Relaxed structures: F-43m InAs(110) on R3m GeTe(11-20)

3 cells of InAs(110) on 3 of GeTe(11-20), with [1-1-2] along [1-102]; the film is strained by +2.0% and −3.0% in the plane and +0.1% along its normal. The learned potential PET-MAD placed the film on the substrate, for up to three pairs of terminations. DFT then relaxed up to 6 Å on each side of the interface, with the rest of the substrate held and the rest of the film rigid, and the same atoms of each slab alone.

The interface (33 As, 33 Ge, 33 In and 33 Te atoms), relaxed in r2SCAN+rVV10:
132
Lattice="4.6005 6.0019 0 -8.358 6.0019 0 0 0 60.48" pbc="T T F"
Te -0.215 2.761 7.733
Te -4.253 8.762 7.733
Te 0.066 8.762 7.733
Ge -4.338 6.07 8.002
Ge -0.019 6.07 8.002
Ge 4.301 6.07 8.002
Ge -2.24 2.937 9.613
Ge 2.08 2.937 9.613
Ge -1.959 8.939 9.613
Te -6.555 5.783 9.806
Te -2.236 5.783 9.806
Te 2.084 5.783 9.806
Te -0.178 2.795 12
Te -4.216 8.796 12
Te 0.103 8.796 12
Ge -0.087 0.078 12.078
Ge -4.125 6.08 12.078
Ge 0.194 6.08 12.078
Ge -2.038 2.988 14.063
Ge 2.281 2.988 14.063
Te -6.506 5.795 14.063
Te -2.186 5.795 14.063
Te 2.133 5.795 14.063
Ge -1.757 8.99 14.063
Te -0.167 2.794 16.151
Ge -4.057 5.989 16.151
Ge 0.262 5.989 16.151
Ge 4.582 5.989 16.151
Te -4.206 8.796 16.151
Te 0.114 8.796 16.151
Ge -2.038 2.988 18.24
Ge 2.281 2.988 18.24
Te -6.506 5.795 18.24
Te -2.186 5.795 18.24
Te 2.133 5.795 18.24
Ge -1.757 8.99 18.24
Te -0.167 2.794 20.328
Ge -4.057 5.989 20.328
Ge 0.262 5.989 20.328
Ge 4.582 5.989 20.328
Te -4.206 8.796 20.328
Te 0.114 8.796 20.328
Ge -2.038 2.988 22.416
Ge 2.281 2.988 22.416
Te -6.506 5.795 22.416
Te -2.186 5.795 22.416
Te 2.133 5.795 22.416
Ge -1.757 8.99 22.416
Te 0.151 8.812 24.448
Te -0.206 2.789 24.538
Ge -4.059 5.945 24.47
Ge 0.275 5.997 24.537
Ge 4.527 6.025 24.504
Te -4.201 8.798 24.521
Te -2.137 5.736 26.474
Ge -1.852 9.11 26.53
Ge 2.289 3.01 26.577
Ge -2.14 2.866 26.69
Te 2.051 5.785 26.733
Te -6.551 5.886 26.656
Ge -4.03 6.104 28.354
Te -3.986 8.857 28.429
Te 0.027 8.676 28.653
Ge 0.008 5.807 28.752
Te -0.413 2.647 28.933
Ge -7.692 6.15 29.242
As 1.525 5.41 30.84
In -3.172 5.828 30.841
As -5.832 6.875 30.92
In -5.153 9.413 31.002
In -2.049 1.796 31.183
As -4.18 3.329 31.181
As -3.49 10.048 33.018
In 0.183 4.791 33.071
In -7.111 6.493 33.145
In -1.297 8.625 33.099
As -2.053 6.134 33.188
As -0.644 2.28 33.294
As 0.171 9.172 35.241
In -2.267 1.703 35.282
As 1.51 5.21 35.298
In -3.534 5.635 35.304
As -5.666 7.122 35.268
In -4.781 9.61 35.271
As -0.85 2.18 37.427
In 0.024 4.662 37.427
As -2.102 6.181 37.427
In -7.082 6.663 37.427
In -1.229 8.664 37.427
As -3.355 10.182 37.427
In -2.277 1.661 39.581
As -4.403 3.18 39.581
As 1.45 5.181 39.581
In -3.529 5.663 39.581
As -5.655 7.181 39.581
In -4.782 9.664 39.581
As -0.85 2.18 41.735
In 0.024 4.662 41.735
As -2.102 6.181 41.735
In -7.082 6.663 41.735
In -1.229 8.664 41.735
As -3.355 10.182 41.735
In -2.277 1.661 43.889
As -4.403 3.18 43.889
As 1.45 5.181 43.889
In -3.529 5.663 43.889
As -5.655 7.181 43.889
In -4.782 9.664 43.889
As -0.85 2.18 46.043
In 0.024 4.662 46.043
As -2.102 6.181 46.043
In -7.082 6.663 46.043
In -1.229 8.664 46.043
As -3.355 10.182 46.043
In -2.3 1.656 48.158
As 1.417 5.173 48.221
In -3.553 5.658 48.158
As -5.688 7.173 48.221
As 0.165 9.174 48.221
In -4.805 9.659 48.158
As -0.853 2.196 50.311
As -2.105 6.197 50.311
As -3.358 10.198 50.311
In 0.02 4.682 50.437
In -7.086 6.682 50.437
In -1.233 8.683 50.437
In -3.958 5.53 51.999
In 1.895 7.531 51.999
In -5.211 9.531 51.999
As 1.253 5.13 52.747
As -5.853 7.131 52.747
As 0 9.132 52.747

The strained slab of F-43m InAs(110) alone (33 As and 33 In atoms), relaxed in r2SCAN+rVV10:
66
Lattice="4.6005 6.0019 0 -8.358 6.0019 0 0 0 35.84" pbc="T T F"
As 1.126 5.143 6.907
As -5.979 7.144 6.907
As -0.126 9.145 6.907
In -4.09 5.544 7.657
In 1.763 7.545 7.657
In -5.343 9.545 7.657
In -0.109 4.697 9.217
In -7.215 6.697 9.217
In -1.362 8.698 9.217
As -0.983 2.21 9.345
As -2.236 6.211 9.345
As -3.488 10.212 9.345
As 1.279 5.197 11.437
As -5.827 7.198 11.437
As 0.026 9.198 11.437
In -3.692 5.682 11.495
In 2.16 7.683 11.495
In -4.945 9.684 11.495
As -0.995 2.209 13.613
In -0.122 4.692 13.613
As -2.248 6.21 13.613
In -7.227 6.692 13.613
In -1.374 8.693 13.613
As -3.5 10.212 13.613
As 1.305 5.21 15.767
In -3.675 5.692 15.767
As -5.801 7.211 15.767
In 2.178 7.692 15.767
As 0.052 9.211 15.767
In -4.927 9.693 15.767
As -0.995 2.209 17.921
In -0.122 4.692 17.92
As -2.248 6.21 17.921
In -7.227 6.692 17.92
In -1.374 8.693 17.92
As -3.5 10.212 17.921
As 1.305 5.21 20.075
In -3.675 5.692 20.074
As -5.801 7.211 20.075
In 2.178 7.692 20.074
As 0.052 9.211 20.075
In -4.927 9.693 20.074
As -0.995 2.209 22.229
In -0.122 4.692 22.228
As -2.248 6.21 22.229
In -7.227 6.692 22.228
In -1.374 8.693 22.228
As -3.5 10.212 22.229
In -3.698 5.687 24.344
In 2.155 7.687 24.344
In -4.951 9.688 24.344
As 1.272 5.202 24.406
As -5.834 7.202 24.406
As 0.019 9.203 24.406
As -0.998 2.225 26.497
As -2.251 6.226 26.497
As -3.503 10.227 26.497
In -0.126 4.711 26.623
In -7.231 6.711 26.623
In -1.378 8.712 26.623
In -4.104 5.559 28.185
In 1.749 7.56 28.185
In -5.356 9.56 28.185
As 1.107 5.16 28.933
As -5.998 7.16 28.933
As -0.145 9.161 28.933
